Relaxed surfaces of Al9Te6Sb5 (Pmm2)

Miller indices refer to the conventional cell with roughly a = 4.3 Å, b = 12.8 Å, c = 12.2 Å. A slab's termination, or an adsorbate's site, needn't be the most stable one. Unless it was free, the lattice is the bulk crystal's, which may come from another functional.

A (001) slab (18 Al, 10 Sb and 12 Te atoms), relaxed in r2SCAN+rVV10 with the first 18 atoms held:
40
Lattice="8.5527 0 0 0 12.8216 0 0 0 26.2758" pbc="T T F"
Te 0 1.999 11.361
Te 4.276 1.999 11.361
Te 0 10.822 11.361
Te 4.276 10.822 11.361
Sb 0 6.411 11.62
Sb 4.276 6.411 11.62
Al 2.138 2.151 13.022
Al 6.415 2.151 13.022
Al 2.138 10.67 13.022
Al 6.415 10.67 13.022
Al 2.138 6.411 13.181
Al 6.415 6.411 13.181
Sb 2.138 0 14.532
Sb 6.415 0 14.532
Sb 2.138 4.227 14.634
Sb 6.415 4.227 14.634
Sb 2.138 8.595 14.634
Sb 6.415 8.595 14.634
Al 6.415 6.411 7.107
Te 2.138 4.148 8.41
Te 2.138 8.674 8.41
Te 6.415 4.083 8.557
Te 6.415 8.739 8.557
Al 0.13 4.309 10.032
Al 4.146 4.309 10.032
Al 0.13 8.512 10.032
Al 4.146 8.512 10.032
Al 4.278 0 16.166
Al 8.551 0 16.166
Al 4.292 4.21 16.237
Al 8.537 4.21 16.237
Al 4.292 8.612 16.237
Al 8.537 8.612 16.237
Te 0.003 2.083 17.758
Te 4.273 2.083 17.758
Al 2.138 6.411 17.752
Sb 4.635 6.411 17.848
Sb 8.194 6.411 17.848
Te 0.003 10.738 17.758
Te 4.273 10.738 17.758

A (001) slab (18 Al, 10 Sb and 12 Te atoms), relaxed in r2SCAN+rVV10 with the first 18 atoms held:
40
Lattice="8.5527 0 0 0 12.8216 0 0 0 26.2758" pbc="T T F"
Te 0 1.999 11.361
Te 4.276 1.999 11.361
Te 0 10.822 11.361
Te 4.276 10.822 11.361
Sb 0 6.411 11.62
Sb 4.276 6.411 11.62
Al 2.138 2.151 13.022
Al 6.415 2.151 13.022
Al 2.138 10.67 13.022
Al 6.415 10.67 13.022
Al 2.138 6.411 13.181
Al 6.415 6.411 13.181
Sb 2.138 0 14.532
Sb 6.415 0 14.532
Sb 2.138 4.227 14.634
Sb 6.415 4.227 14.634
Sb 2.138 8.595 14.634
Sb 6.415 8.595 14.634
Al 6.415 6.411 7.012
Te 2.138 4.152 8.414
Te 2.138 8.67 8.414
Te 6.415 4.1 8.549
Te 6.415 8.722 8.549
Al 0.118 4.31 10.024
Al 4.159 4.31 10.024
Al 0.118 8.512 10.024
Al 4.159 8.512 10.024
Al 0 0 16.16
Al 4.277 0 16.16
Al 4.292 4.211 16.238
Al 8.537 4.211 16.238
Al 4.292 8.611 16.238
Al 8.537 8.611 16.238
Te 0.002 2.081 17.76
Te 4.274 2.081 17.76
Al 2.138 6.411 17.76
Te 0.002 10.741 17.76
Te 4.274 10.741 17.76
Sb 4.642 6.411 17.851
Sb 8.187 6.411 17.851

A (010) slab (18 Al, 10 Sb and 12 Te atoms), relaxed in r2SCAN+rVV10:
40
Lattice="8.5527 0 0 0 11.9958 0 0 0 27.1016" pbc="T T F"
Sb 2.235 4.801 7.223
Al 8.348 5.25 8.271
Te 4.104 6.534 8.502
Te 0.139 1.37 9.089
Te 4.516 1.612 9.071
Al 2.241 3.082 9.231
Al 6.761 3.327 9.189
Te 8.112 7.57 9.369
Al 4.207 5.987 11.067
Te 2.22 10.457 11.167
Te 6.462 10.475 11.207
Al 0.075 0.039 11.345
Al 4.366 0.136 11.302
Sb 2.045 4.529 11.433
Sb 6.387 4.541 11.513
Al 8.462 6.166 11.516
Sb 4.317 7.628 13.317
Sb 8.535 1.461 13.548
Al 2.109 2.993 13.528
Al 2.188 9.18 13.542
Sb 4.259 1.461 13.554
Al 6.385 2.993 13.574
Al 6.464 9.18 13.56
Sb 0.041 7.628 13.784
Sb 2.111 4.541 15.588
Al 4.186 6.166 15.585
Sb 6.321 4.529 15.668
Al 4.351 0.039 15.756
Al 0.09 0.136 15.8
Te 2.186 10.475 15.895
Te 6.497 10.457 15.935
Al 8.483 5.987 16.035
Te 3.835 7.57 17.733
Al 6.518 3.082 17.871
Al 2.485 3.327 17.913
Te 4.416 1.37 18.013
Te 0.239 1.612 18.03
Te 8.381 6.534 18.599
Al 4.071 5.25 18.831
Sb 6.511 4.801 19.879

A (001) slab (18 Al, 10 Sb and 12 Te atoms), relaxed in r2SCAN+rVV10 with the first 20 atoms held:
40
Lattice="4.2763 0 0 0 25.6433 0 0 0 24.9387" pbc="T T F"
Sb 0 6.411 10.283
Sb 0 19.232 10.283
Al 2.138 2.151 11.685
Al 2.138 10.67 11.685
Al 2.138 14.973 11.685
Al 2.138 23.492 11.685
Al 2.138 6.411 11.844
Al 2.138 19.232 11.844
Sb 2.138 0 13.195
Sb 2.138 12.822 13.195
Sb 2.138 4.227 13.297
Sb 2.138 8.595 13.297
Sb 2.138 17.048 13.297
Sb 2.138 21.417 13.297
Al 0 0 14.827
Al 0 12.822 14.827
Al 0 4.048 14.881
Al 0 8.774 14.881
Al 0 16.869 14.881
Al 0 21.596 14.881
Te 2.138 4.232 7.137
Te 2.138 17.054 7.137
Te 2.138 8.604 7.171
Te 2.138 21.426 7.171
Al 0 4.332 8.623
Al 0 17.153 8.624
Al 0 8.521 8.658
Al 0 21.343 8.659
Te 0 2.054 10.096
Te 0 10.818 10.096
Te 0 14.876 10.096
Te 0 23.64 10.095
Al 2.138 4.664 16.546
Sb 0 6.312 16.543
Te 0 10.801 16.492
Al 2.138 17.486 16.546
Sb 0 19.133 16.543
Te 0 23.623 16.492
Te 0.005 2.136 16.597
Te 0.003 14.957 16.597

A (011) slab (36 Al, 20 Sb and 24 Te atoms), relaxed in r2SCAN+rVV10 with the first 40 atoms held:
80
Lattice="8.5527 0 0 0 17.5583 0 0 0 31.3778" pbc="T T F"
Sb 0 5.708 11.544
Sb 4.276 5.708 11.544
Al 0 3.11 11.854
Al 4.276 3.11 11.854
Sb 2.138 9.362 12.253
Sb 6.415 9.362 12.253
Al 2.138 6.775 12.684
Al 6.415 6.775 12.684
Te 0 13.116 13.044
Te 4.276 13.116 13.044
Al 0 10.575 13.288
Al 4.276 10.575 13.288
Te 0 2.31 14.369
Te 4.276 2.31 14.369
Sb 2.138 6.172 15.238
Sb 6.415 6.172 15.238
Al 2.138 3.556 15.478
Al 6.415 3.556 15.478
Sb 0 9.783 15.9
Sb 4.276 9.783 15.9
Te 2.138 13.448 16.426
Te 6.415 13.448 16.426
Al 0 7.124 16.517
Al 4.276 7.124 16.517
Al 2.138 10.843 17.033
Al 6.415 10.843 17.033
Te 0 16.948 17.101
Te 4.276 16.948 17.101
Al 0 14.385 17.733
Al 4.276 14.385 17.733
Sb 2.138 3.016 18.05
Sb 6.415 3.016 18.05
Al 2.138 0.414 18.418
Al 6.415 0.414 18.418
Te 0 6.712 19.036
Te 4.276 6.712 19.036
Al 0 4.131 19.243
Al 4.276 4.131 19.243
Te 2.138 10.065 19.591
Te 6.415 10.065 19.591
Sb 0.414 1.099 7.224
Sb 4.691 1.098 7.224
Te 2.252 5.026 7.7
Te 6.528 5.026 7.698
Al 2.493 2.374 8.213
Al 6.769 2.374 8.212
Te 4.202 8.677 8.351
Te 8.478 8.678 8.353
Al 0.065 6.123 8.938
Al 4.343 6.123 8.938
Sb 1.823 12.355 8.945
Sb 6.099 12.355 8.945
Al 1.038 16.957 9.177
Al 5.313 16.958 9.178
Al 2.016 9.832 9.634
Al 6.291 9.833 9.632
Te 3.257 15.794 10.248
Te 7.534 15.794 10.247
Al 3.936 12.932 10.448
Al 8.212 12.934 10.445
Te 2.137 1.897 10.869
Te 6.413 1.897 10.869
Sb 0.081 13.815 20.262
Sb 4.379 14.039 20.396
Al 8.501 11.169 20.518
Sb 2.121 17.443 21.035
Al 3.537 11.673 21.146
Sb 6.467 17.504 21.051
Al 4.263 1.358 21.414
Al 0.05 1.455 21.421
Al 6.614 14.858 21.58
Al 2.119 14.746 21.655
Te 4.308 3.8 21.838
Te 0.021 3.89 21.85
Te 0.031 10.369 23.1
Al 1.992 12.205 23.105
Te 4.406 10.717 23.572
Al 6.62 12.026 23.602
Sb 7.124 14.518 24.194
Sb 1.46 14.528 24.271

A (100) slab (27 Al, 15 Sb and 18 Te atoms), relaxed in r2SCAN+rVV10 with the first 20 atoms held:
60
Lattice="11.9958 0 0 0 12.8216 0 0 0 24.9709" pbc="T T F"
Sb 4.415 0 11.416
Al 2.905 2.151 11.416
Te 10.356 4.095 11.416
Sb 4.517 4.227 11.416
Al 3.064 6.411 11.416
Al 9.019 6.411 11.416
Sb 4.517 8.595 11.416
Te 10.356 8.727 11.416
Al 2.905 10.67 11.416
Al 6.047 0 13.555
Te 1.244 1.999 13.555
Te 7.659 2.026 13.555
Al 6.101 4.048 13.555
Al 11.95 4.302 13.555
Sb 1.503 6.411 13.555
Sb 7.467 6.411 13.555
Al 11.95 8.519 13.555
Al 6.101 8.774 13.555
Te 1.244 10.822 13.555
Te 7.659 10.796 13.555
Sb 4.459 0 6.849
Sb 4.608 4.237 6.813
Sb 4.608 8.585 6.813
Te 10.534 4.16 7.079
Te 10.534 8.661 7.079
Al 3.411 6.411 7.589
Al 3.312 2.161 7.699
Al 9.521 6.411 7.68
Al 3.312 10.66 7.699
Al 5.943 0 9.128
Al 6.005 4.062 9.13
Al 6.005 8.76 9.13
Te 7.566 2.028 9.166
Al 11.913 4.289 9.239
Al 11.913 8.532 9.239
Te 7.566 10.793 9.166
Te 1.222 1.983 9.346
Sb 1.456 6.411 9.337
Sb 7.421 6.411 9.258
Te 1.222 10.839 9.346
Sb 4.352 0 15.647
Te 10.358 4.125 15.699
Sb 4.449 4.229 15.661
Sb 4.449 8.592 15.661
Te 10.358 8.697 15.699
Al 2.807 2.152 15.751
Al 2.949 6.411 15.823
Al 8.952 6.411 15.75
Al 2.807 10.669 15.751
Al 0.445 4.358 17.281
Al 0.445 8.463 17.281
Al 6.165 0 17.533
Al 6.347 4.235 17.463
Al 6.347 8.586 17.463
Te 1.296 2.045 17.845
Te 1.296 10.776 17.845
Sb 7.737 6.411 18.145
Sb 1.707 6.411 18.235
Te 7.252 2.096 18.549
Te 7.252 10.726 18.549
